Relaxed structures from a DFT study of the reaction HfCl4 → HfCl3* + Cl* (dissociative adsorption) on bare rutile SnO2(110)

They can include metastable forms and reference structures, such as a clean host or a free molecule. Learned potentials proposed many of the starting structures, and made any amorphous part.

A slab (96 O and 48 Sn atoms), relaxed in r2SCAN+rVV10 with the first 72 atoms held:
144
Lattice="11.7086 0 0 4.0184 10.9974 0 0 0 30" pbc="T T F"
O 7.163 0.916 6
O 9.784 2.749 6
O 12.405 4.582 6
O 3.318 6.415 6
O 5.939 8.248 6
O 8.56 10.081 6
Sn 5.852 0 7.164
Sn 8.473 1.833 7.164
Sn 11.095 3.666 7.164
Sn 13.716 5.498 7.164
Sn 4.628 7.331 7.164
Sn 7.25 9.164 7.164
O 9.682 0.104 7.285
O 4.644 1.728 7.286
O 12.303 1.937 7.285
O 7.265 3.561 7.286
O 3.216 3.77 7.285
O 9.886 5.394 7.286
O 5.837 5.603 7.285
O 12.507 7.226 7.286
O 8.458 7.436 7.285
O 3.42 9.059 7.286
O 11.079 9.269 7.285
O 6.041 10.892 7.286
Sn 11.706 0 7.57
Sn 2.619 1.833 7.57
Sn 5.24 3.666 7.57
Sn 7.861 5.498 7.57
Sn 10.482 7.331 7.57
Sn 13.104 9.164 7.57
O 7.163 0.916 8.616
O 9.784 2.749 8.616
O 12.405 4.582 8.616
O 3.318 6.415 8.616
O 5.939 8.248 8.616
O 8.56 10.08 8.616
O 11.706 0 9.556
O 2.619 1.833 9.556
O 5.24 3.666 9.556
O 7.861 5.499 9.556
O 10.482 7.332 9.556
O 13.103 9.165 9.556
Sn 7.163 0.916 10.634
Sn 9.784 2.749 10.634
Sn 12.405 4.582 10.634
Sn 3.317 6.415 10.634
Sn 5.939 8.248 10.634
Sn 8.56 10.081 10.634
O 9.226 0.756 10.745
O 5.099 1.077 10.744
O 11.847 2.589 10.745
O 7.72 2.91 10.744
O 2.76 4.421 10.745
O 10.341 4.743 10.744
O 5.381 6.254 10.745
O 12.962 6.576 10.744
O 8.002 8.087 10.745
O 3.875 8.409 10.744
O 10.623 9.92 10.745
O 6.496 10.242 10.744
Sn 1.308 0.916 10.898
Sn 3.929 2.749 10.898
Sn 6.551 4.582 10.898
Sn 9.172 6.415 10.898
Sn 11.793 8.248 10.898
Sn 14.414 10.081 10.898
O 11.706 0 12.166
O 2.619 1.833 12.166
O 5.24 3.666 12.166
O 7.861 5.498 12.166
O 10.482 7.331 12.166
O 13.104 9.164 12.166
O 7.163 0.917 12.719
O 9.784 2.749 12.719
O 12.405 4.582 12.719
O 3.317 6.415 12.719
O 5.939 8.248 12.719
O 8.56 10.081 12.719
Sn 5.852 0 13.987
Sn 8.473 1.833 13.986
Sn 11.094 3.666 13.987
Sn 13.716 5.499 13.986
Sn 4.628 7.332 13.987
Sn 7.249 9.165 13.986
O 9.642 0.161 14.141
O 4.683 1.672 14.14
O 12.264 1.994 14.141
O 7.304 3.505 14.141
O 3.176 3.827 14.141
O 9.925 5.338 14.141
O 5.797 5.66 14.141
O 12.546 7.171 14.141
O 8.418 7.493 14.141
O 3.459 9.004 14.141
O 11.04 9.325 14.141
O 6.08 10.837 14.141
Sn 11.706 0 14.25
Sn 2.619 1.833 14.25
Sn 5.24 3.666 14.25
Sn 7.861 5.499 14.25
Sn 10.482 7.332 14.25
Sn 13.103 9.164 14.25
O 7.163 0.917 15.329
O 9.784 2.749 15.329
O 12.405 4.583 15.329
O 3.317 6.415 15.329
O 5.939 8.248 15.329
O 8.56 10.081 15.329
O 11.707 0 16.268
O 2.619 1.833 16.268
O 5.24 3.666 16.268
O 7.861 5.499 16.268
O 10.483 7.332 16.268
O 13.103 9.164 16.268
Sn 7.163 0.917 17.313
Sn 9.784 2.749 17.313
Sn 12.405 4.583 17.313
Sn 3.318 6.415 17.313
Sn 5.939 8.248 17.313
Sn 8.56 10.081 17.313
O 9.188 0.812 17.598
O 5.138 1.021 17.599
O 11.809 2.645 17.598
O 7.76 2.854 17.599
O 2.721 4.478 17.598
O 10.381 4.687 17.598
O 5.343 6.31 17.598
O 13.002 6.52 17.599
O 7.964 8.143 17.598
O 3.914 8.353 17.598
O 10.585 9.976 17.598
O 6.535 10.186 17.599
Sn 1.309 0.917 17.718
Sn 3.93 2.75 17.718
Sn 6.551 4.582 17.718
Sn 9.172 6.415 17.718
Sn 11.794 8.249 17.718
Sn 14.415 10.081 17.719
O 11.707 0.001 18.884
O 2.619 1.833 18.883
O 5.24 3.667 18.883
O 7.861 5.5 18.883
O 10.483 7.332 18.883
O 13.104 9.165 18.884

A slab (4 Cl, 1 Hf, 96 O and 48 Sn atoms), relaxed in r2SCAN+rVV10 with the first 72 atoms held:
149
Lattice="11.7086 0 0 4.0184 10.9974 0 0 0 30" pbc="T T F"
O 7.163 0.916 6
O 9.784 2.749 6
O 12.405 4.582 6
O 3.318 6.415 6
O 5.939 8.248 6
O 8.56 10.081 6
Sn 5.852 0 7.164
Sn 8.473 1.833 7.164
Sn 11.095 3.666 7.164
Sn 13.716 5.498 7.164
Sn 4.628 7.331 7.164
Sn 7.25 9.164 7.164
O 9.682 0.104 7.285
O 4.644 1.728 7.286
O 12.303 1.937 7.285
O 7.265 3.561 7.286
O 3.216 3.77 7.285
O 9.886 5.394 7.286
O 5.837 5.603 7.285
O 12.507 7.226 7.286
O 8.458 7.436 7.285
O 3.42 9.059 7.286
O 11.079 9.269 7.285
O 6.041 10.892 7.286
Sn 11.706 0 7.57
Sn 2.619 1.833 7.57
Sn 5.24 3.666 7.57
Sn 7.861 5.498 7.57
Sn 10.482 7.331 7.57
Sn 13.104 9.164 7.57
O 7.163 0.916 8.616
O 9.784 2.749 8.616
O 12.405 4.582 8.616
O 3.318 6.415 8.616
O 5.939 8.248 8.616
O 8.56 10.08 8.616
O 11.706 0 9.556
O 2.619 1.833 9.556
O 5.24 3.666 9.556
O 7.861 5.499 9.556
O 10.482 7.332 9.556
O 13.103 9.165 9.556
Sn 7.163 0.916 10.634
Sn 9.784 2.749 10.634
Sn 12.405 4.582 10.634
Sn 3.317 6.415 10.634
Sn 5.939 8.248 10.634
Sn 8.56 10.081 10.634
O 9.226 0.756 10.745
O 5.099 1.077 10.744
O 11.847 2.589 10.745
O 7.72 2.91 10.744
O 2.76 4.421 10.745
O 10.341 4.743 10.744
O 5.381 6.254 10.745
O 12.962 6.576 10.744
O 8.002 8.087 10.745
O 3.875 8.409 10.744
O 10.623 9.92 10.745
O 6.496 10.242 10.744
Sn 1.308 0.916 10.898
Sn 3.929 2.749 10.898
Sn 6.551 4.582 10.898
Sn 9.172 6.415 10.898
Sn 11.793 8.248 10.898
Sn 14.414 10.081 10.898
O 11.706 0 12.166
O 2.619 1.833 12.166
O 5.24 3.666 12.166
O 7.861 5.498 12.166
O 10.482 7.331 12.166
O 13.104 9.164 12.166
O 7.176 0.938 12.721
O 3.293 6.41 12.721
O 5.951 8.243 12.719
O 8.561 10.068 12.719
O 9.787 2.789 12.754
O 12.367 4.593 12.754
Sn 5.854 0.012 13.968
Sn 8.49 1.847 14.028
Sn 13.696 5.488 14.028
Sn 4.616 7.334 13.968
Sn 7.246 9.169 13.999
O 9.649 0.164 14.13
O 4.682 1.677 14.138
Sn 11.094 3.667 14.103
O 3.171 3.821 14.13
O 5.789 5.661 14.1
O 3.455 9.006 14.138
O 11.041 9.333 14.1
O 6.081 10.834 14.138
O 12.268 1.988 14.154
O 7.289 3.509 14.154
Sn 5.224 3.67 14.248
O 9.906 5.366 14.234
Sn 7.837 5.491 14.197
O 12.548 7.186 14.154
Sn 10.498 7.352 14.197
O 8.421 7.488 14.182
Sn 13.105 9.182 14.248
Sn 11.706 0.004 14.257
Sn 2.615 1.834 14.257
O 7.156 0.877 15.321
O 3.357 6.407 15.321
O 5.93 8.244 15.33
O 8.567 10.088 15.33
O 9.769 2.726 15.406
O 12.432 4.588 15.406
O 7.717 5.525 16.222
O 10.507 7.476 16.223
O 2.646 1.804 16.273
O 5.193 3.711 16.267
O 13.077 9.224 16.267
O 4.034 10.962 16.273
Sn 7.155 0.895 17.304
Sn 3.34 6.415 17.304
Sn 9.148 6.448 17.303
Sn 5.922 8.274 17.316
Sn 8.541 10.105 17.316
O 7.684 2.862 17.424
O 10.328 4.761 17.357
O 13.019 6.594 17.424
O 11.801 2.655 17.51
Sn 9.758 2.767 17.475
Sn 12.398 4.612 17.475
O 7.974 8.128 17.504
O 9.141 0.789 17.597
O 5.143 1.028 17.594
O 2.758 4.513 17.596
O 3.905 8.35 17.594
Sn 1.282 0.954 17.719
Sn 3.919 2.77 17.725
Sn 6.535 4.549 17.699
O 5.396 6.325 17.676
Sn 11.83 8.251 17.699
O 10.552 9.931 17.676
Sn 14.398 10.097 17.725
O 6.538 10.182 17.653
O 8.093 5.461 18.809
O 10.438 7.101 18.81
O 11.694 0.009 18.881
O 2.615 1.848 18.881
O 5.268 3.662 18.903
O 13.098 9.136 18.903
Cl 9.528 3.041 19.922
Cl 12.221 4.92 19.921
Hf 9.633 5.755 20.182
Cl 8.347 7.591 20.98
Cl 10.059 5.153 22.408

A slab (4 Cl, 1 Hf, 96 O and 48 Sn atoms), relaxed in r2SCAN+rVV10 with the first 72 atoms held:
149
Lattice="11.7086 0 0 4.0184 10.9974 0 0 0 30" pbc="T T F"
O 7.163 0.916 6
O 9.784 2.749 6
O 12.405 4.582 6
O 3.318 6.415 6
O 5.939 8.248 6
O 8.56 10.081 6
Sn 5.852 0 7.164
Sn 8.474 1.832 7.164
Sn 11.095 3.666 7.164
Sn 13.716 5.498 7.164
Sn 4.628 7.331 7.164
Sn 7.25 9.164 7.164
O 9.682 0.104 7.285
O 4.644 1.728 7.286
O 12.303 1.937 7.285
O 7.265 3.561 7.286
O 3.216 3.77 7.285
O 9.886 5.394 7.286
O 5.837 5.603 7.285
O 12.507 7.226 7.286
O 8.458 7.436 7.285
O 3.42 9.059 7.286
O 11.079 9.269 7.285
O 6.041 10.892 7.286
Sn 11.706 0 7.57
Sn 2.619 1.833 7.57
Sn 5.24 3.666 7.57
Sn 7.861 5.498 7.57
Sn 10.482 7.331 7.57
Sn 13.104 9.164 7.57
O 7.163 0.916 8.616
O 9.784 2.749 8.616
O 12.405 4.582 8.616
O 3.318 6.415 8.616
O 5.939 8.248 8.616
O 8.56 10.08 8.616
O 11.706 0 9.556
O 2.619 1.833 9.556
O 5.24 3.666 9.556
O 7.861 5.499 9.556
O 10.482 7.332 9.556
O 13.103 9.165 9.556
Sn 7.163 0.916 10.634
Sn 9.784 2.749 10.634
Sn 12.405 4.582 10.634
Sn 3.318 6.415 10.634
Sn 5.939 8.248 10.634
Sn 8.56 10.081 10.634
O 9.226 0.756 10.745
O 5.099 1.077 10.744
O 11.848 2.589 10.745
O 7.72 2.91 10.744
O 2.76 4.422 10.745
O 10.341 4.743 10.744
O 5.381 6.254 10.745
O 12.962 6.576 10.744
O 8.002 8.087 10.745
O 3.875 8.409 10.744
O 10.624 9.92 10.745
O 6.496 10.242 10.744
Sn 1.308 0.916 10.898
Sn 3.93 2.749 10.898
Sn 6.551 4.582 10.898
Sn 9.172 6.415 10.898
Sn 11.793 8.248 10.898
Sn 14.414 10.081 10.898
O 11.706 0 12.166
O 2.619 1.833 12.166
O 5.24 3.666 12.166
O 7.861 5.498 12.166
O 10.482 7.331 12.166
O 13.104 9.164 12.166
O 7.146 0.903 12.713
O 9.801 2.791 12.723
O 12.385 4.598 12.748
O 3.309 6.407 12.726
O 5.971 8.239 12.742
O 8.558 10.048 12.749
Sn 8.477 1.831 13.941
Sn 13.703 5.486 14.039
Sn 4.633 7.336 13.995
Sn 9.858 10.989 14.02
O 9.643 0.161 14.114
O 4.68 1.666 14.132
O 12.264 1.991 14.144
O 7.298 3.503 14.107
Sn 11.116 3.678 14.067
O 3.181 3.82 14.142
O 5.793 5.648 14.132
O 12.547 7.181 14.133
O 3.465 9.009 14.127
Sn 7.245 9.167 14.071
O 11.05 9.33 14.137
O 6.076 10.838 14.147
Sn 5.234 3.654 14.244
O 9.911 5.357 14.227
Sn 7.837 5.484 14.189
Sn 10.503 7.348 14.193
O 8.43 7.473 14.225
Sn 13.119 9.17 14.244
Sn 11.706 0.002 14.251
Sn 2.616 1.832 14.256
O 7.176 0.948 15.312
O 9.747 2.729 15.308
O 3.316 6.433 15.309
O 12.411 4.588 15.433
O 5.936 8.226 15.39
O 8.577 10.074 15.4
O 7.774 5.427 16.225
O 10.56 7.39 16.226
O 2.637 1.828 16.264
O 5.275 3.626 16.262
O 13.116 9.194 16.26
O 15.699 10.988 16.262
Sn 7.165 0.947 17.293
Sn 9.798 2.708 17.284
Sn 9.222 6.334 17.267
Sn 3.289 6.425 17.285
O 10.317 4.67 17.426
Sn 5.901 8.257 17.429
Sn 8.564 10.123 17.437
O 11.781 2.588 17.49
O 2.778 4.5 17.51
O 5.335 6.274 17.489
O 12.97 6.579 17.512
O 10.626 9.977 17.486
O 6.535 10.185 17.494
O 9.164 0.806 17.614
O 5.179 1.071 17.582
Sn 12.423 4.557 17.552
O 8.008 8.078 17.604
O 3.862 8.336 17.575
Sn 1.31 0.906 17.695
Sn 3.929 2.766 17.715
O 7.784 2.911 17.65
Sn 6.504 4.585 17.693
Sn 11.82 8.291 17.681
Sn 14.412 10.076 17.724
O 7.94 5.735 18.844
O 10.232 7.341 18.828
O 2.631 1.821 18.859
O 5.257 3.689 18.905
O 13.063 9.185 18.904
O 4.035 10.965 18.873
Cl 12.269 4.623 19.902
Hf 8.486 7.407 19.865
Cl 6.024 8.02 19.978
Cl 8.754 9.932 19.979
Cl 8.9 6.821 22.055

A slab (4 Cl, 1 Hf, 96 O and 48 Sn atoms), relaxed in r2SCAN+rVV10 with the first 72 atoms held:
149
Lattice="11.7086 0 0 4.0184 10.9974 0 0 0 30" pbc="T T F"
O 7.163 0.916 6
O 9.784 2.749 6
O 12.405 4.582 6
O 3.318 6.415 6
O 5.939 8.248 6
O 8.56 10.081 6
Sn 5.852 0 7.164
Sn 8.473 1.833 7.164
Sn 11.095 3.666 7.164
Sn 13.716 5.498 7.164
Sn 4.628 7.331 7.164
Sn 7.25 9.164 7.164
O 9.682 0.104 7.285
O 4.644 1.728 7.286
O 12.303 1.937 7.285
O 7.265 3.561 7.286
O 3.216 3.77 7.285
O 9.886 5.394 7.286
O 5.837 5.603 7.285
O 12.507 7.226 7.286
O 8.458 7.436 7.285
O 3.42 9.059 7.286
O 11.079 9.269 7.285
O 6.041 10.892 7.286
Sn 11.706 0 7.57
Sn 2.619 1.833 7.57
Sn 5.24 3.666 7.57
Sn 7.861 5.498 7.57
Sn 10.482 7.331 7.57
Sn 13.104 9.164 7.57
O 7.163 0.916 8.616
O 9.784 2.749 8.616
O 12.405 4.582 8.616
O 3.318 6.415 8.616
O 5.939 8.248 8.616
O 8.56 10.08 8.616
O 11.706 0 9.556
O 2.619 1.833 9.556
O 5.24 3.666 9.556
O 7.861 5.499 9.556
O 10.482 7.332 9.556
O 13.103 9.165 9.556
Sn 7.163 0.916 10.634
Sn 9.784 2.749 10.634
Sn 12.405 4.582 10.634
Sn 3.317 6.415 10.634
Sn 5.939 8.248 10.634
Sn 8.56 10.081 10.634
O 9.226 0.756 10.745
O 5.099 1.077 10.744
O 11.847 2.589 10.745
O 7.72 2.91 10.744
O 2.76 4.421 10.745
O 10.341 4.743 10.744
O 5.381 6.254 10.745
O 12.962 6.576 10.744
O 8.002 8.087 10.745
O 3.875 8.409 10.744
O 10.623 9.92 10.745
O 6.496 10.242 10.744
Sn 1.308 0.916 10.898
Sn 3.929 2.749 10.898
Sn 6.551 4.582 10.898
Sn 9.172 6.415 10.898
Sn 11.793 8.248 10.898
Sn 14.414 10.081 10.898
O 11.706 0 12.166
O 2.619 1.833 12.166
O 5.24 3.666 12.166
O 7.861 5.498 12.166
O 10.482 7.331 12.166
O 13.104 9.164 12.166
O 7.163 0.903 12.719
O 9.797 2.771 12.721
O 5.914 8.243 12.721
O 8.572 10.076 12.719
O 12.408 4.622 12.754
O 3.279 6.426 12.753
Sn 5.849 0.004 13.999
Sn 8.475 1.845 13.968
Sn 11.111 3.68 14.028
Sn 4.609 7.321 14.028
Sn 7.237 9.167 13.968
O 9.644 0.169 14.1
O 4.684 1.67 14.138
O 12.27 1.997 14.13
O 7.303 3.51 14.138
Sn 13.715 5.5 14.103
O 5.792 5.654 14.13
O 8.41 7.494 14.1
O 6.076 10.839 14.138
Sn 11.707 0.017 14.248
O 3.18 3.821 14.155
O 9.91 5.342 14.154
Sn 7.845 5.504 14.248
O 12.527 7.199 14.235
Sn 10.458 7.324 14.197
O 3.461 9.019 14.154
Sn 13.119 9.185 14.197
O 11.042 9.321 14.182
Sn 2.619 1.837 14.257
Sn 5.236 3.667 14.257
O 7.169 0.924 15.33
O 9.777 2.71 15.321
O 5.978 8.24 15.321
O 8.551 10.077 15.33
O 12.39 4.559 15.406
O 3.344 6.422 15.406
O 10.338 7.358 16.223
O 13.129 9.309 16.222
O 11.68 0.06 16.267
O 2.637 1.798 16.273
O 5.268 3.637 16.273
O 7.814 5.545 16.267
Sn 7.144 0.941 17.316
Sn 9.776 2.729 17.304
Sn 5.961 8.248 17.304
Sn 11.77 8.282 17.302
Sn 8.543 10.107 17.316
O 10.305 4.696 17.423
O 12.949 6.594 17.356
O 3.932 8.427 17.424
O 2.714 4.488 17.511
Sn 12.379 4.599 17.475
Sn 3.31 6.446 17.475
O 10.595 9.961 17.503
O 11.762 2.622 17.596
O 7.764 2.862 17.595
O 5.379 6.346 17.598
O 6.527 10.183 17.595
O 9.155 0.767 17.676
Sn 1.292 0.933 17.725
O 5.141 1.017 17.653
Sn 3.903 2.788 17.719
Sn 6.54 4.603 17.726
Sn 9.156 6.382 17.699
O 8.017 8.159 17.676
Sn 14.451 10.084 17.699
O 10.715 7.295 18.811
O 13.059 8.934 18.809
O 2.606 1.842 18.881
O 5.236 3.681 18.882
O 7.889 5.495 18.903
O 4.01 10.97 18.903
Cl 12.151 4.871 19.921
Cl 3.13 6.755 19.923
Hf 12.253 7.589 20.183
Cl 10.973 9.43 20.98
Cl 12.67 6.98 22.408

A slab (4 Cl, 1 Hf, 96 O and 48 Sn atoms), relaxed in r2SCAN+rVV10 with the first 72 atoms held:
149
Lattice="11.7086 0 0 4.0184 10.9974 0 0 0 30" pbc="T T F"
O 7.163 0.916 6
O 9.784 2.749 6
O 12.405 4.582 6
O 3.318 6.415 6
O 5.939 8.248 6
O 8.56 10.081 6
Sn 5.852 0 7.164
Sn 8.474 1.832 7.164
Sn 11.095 3.666 7.164
Sn 13.716 5.498 7.164
Sn 4.628 7.331 7.164
Sn 7.25 9.164 7.164
O 9.682 0.104 7.285
O 4.644 1.728 7.286
O 12.303 1.937 7.285
O 7.265 3.561 7.286
O 3.216 3.77 7.285
O 9.886 5.394 7.286
O 5.837 5.603 7.285
O 12.507 7.226 7.286
O 8.458 7.436 7.285
O 3.42 9.059 7.286
O 11.079 9.269 7.285
O 6.041 10.892 7.286
Sn 11.706 0 7.57
Sn 2.619 1.833 7.57
Sn 5.24 3.666 7.57
Sn 7.861 5.498 7.57
Sn 10.482 7.331 7.57
Sn 13.104 9.164 7.57
O 7.163 0.916 8.616
O 9.784 2.749 8.616
O 12.405 4.582 8.616
O 3.318 6.415 8.616
O 5.939 8.248 8.616
O 8.56 10.08 8.616
O 11.706 0 9.556
O 2.619 1.833 9.556
O 5.24 3.666 9.556
O 7.861 5.499 9.556
O 10.482 7.332 9.556
O 13.103 9.165 9.556
Sn 7.163 0.916 10.634
Sn 9.784 2.749 10.634
Sn 12.405 4.582 10.634
Sn 3.318 6.415 10.634
Sn 5.939 8.248 10.634
Sn 8.56 10.081 10.634
O 9.226 0.756 10.745
O 5.099 1.077 10.744
O 11.848 2.589 10.745
O 7.72 2.91 10.744
O 2.76 4.422 10.745
O 10.341 4.743 10.744
O 5.381 6.254 10.745
O 12.962 6.576 10.744
O 8.002 8.087 10.745
O 3.875 8.409 10.744
O 10.624 9.92 10.745
O 6.496 10.242 10.744
Sn 1.308 0.916 10.898
Sn 3.93 2.749 10.898
Sn 6.551 4.582 10.898
Sn 9.172 6.415 10.898
Sn 11.793 8.248 10.898
Sn 14.414 10.081 10.898
O 11.706 0 12.166
O 2.619 1.833 12.166
O 5.24 3.666 12.166
O 7.861 5.498 12.166
O 10.482 7.331 12.166
O 13.104 9.164 12.166
O 7.15 0.922 12.719
O 9.808 2.755 12.721
O 5.925 8.227 12.721
O 8.559 10.094 12.718
O 12.443 4.572 12.753
O 3.314 6.376 12.753
Sn 8.485 1.831 13.968
Sn 11.113 3.677 14.028
Sn 4.611 7.318 14.028
Sn 7.247 9.152 13.967
Sn 9.873 10.993 13.999
O 9.646 0.158 14.137
O 7.312 3.503 14.1
O 9.93 5.344 14.13
Sn 13.716 5.498 14.102
O 8.419 7.488 14.137
O 3.452 9.001 14.13
O 11.038 9.328 14.137
O 6.079 10.829 14.1
O 4.68 1.677 14.182
Sn 2.603 1.813 14.196
O 12.261 1.978 14.153
Sn 5.264 3.674 14.197
O 3.196 3.799 14.234
Sn 7.877 5.494 14.248
O 5.812 5.656 14.153
O 12.542 7.177 14.155
Sn 4.015 10.981 14.248
Sn 10.486 7.331 14.257
Sn 13.103 9.161 14.257
O 7.172 0.92 15.33
O 9.744 2.757 15.321
O 5.945 8.288 15.321
O 8.553 10.074 15.33
O 12.378 4.576 15.406
O 3.332 6.438 15.405
O 2.593 1.689 16.222
O 5.384 3.64 16.223
O 7.908 5.454 16.267
O 10.454 7.361 16.273
O 13.085 9.201 16.273
O 4.042 10.939 16.267
Sn 7.179 0.891 17.316
Sn 3.952 2.716 17.302
Sn 9.761 2.75 17.303
Sn 5.946 8.269 17.303
Sn 8.578 10.057 17.316
O 11.79 2.571 17.424
O 2.773 4.403 17.356
O 5.417 6.302 17.424
O 5.127 1.037 17.503
Sn 12.412 4.552 17.475
Sn 3.342 6.399 17.475
O 13.008 6.51 17.51
O 9.195 0.815 17.594
O 10.343 4.652 17.597
O 7.958 8.137 17.595
O 3.96 8.376 17.595
Sn 1.271 0.914 17.699
O 7.705 2.84 17.676
Sn 6.566 4.616 17.698
Sn 9.182 6.395 17.725
Sn 11.819 8.21 17.719
O 10.581 9.981 17.653
Sn 14.43 10.065 17.724
O 6.567 10.231 17.675
O 2.663 2.064 18.809
O 5.007 3.704 18.81
O 11.712 0.028 18.902
O 7.833 5.503 18.902
O 10.486 7.317 18.881
O 13.116 9.156 18.881
Cl 12.591 4.242 19.922
Cl 3.571 6.128 19.92
Hf 3.468 3.41 20.182
Cl 4.75 1.57 20.979
Cl 3.05 4.018 22.407
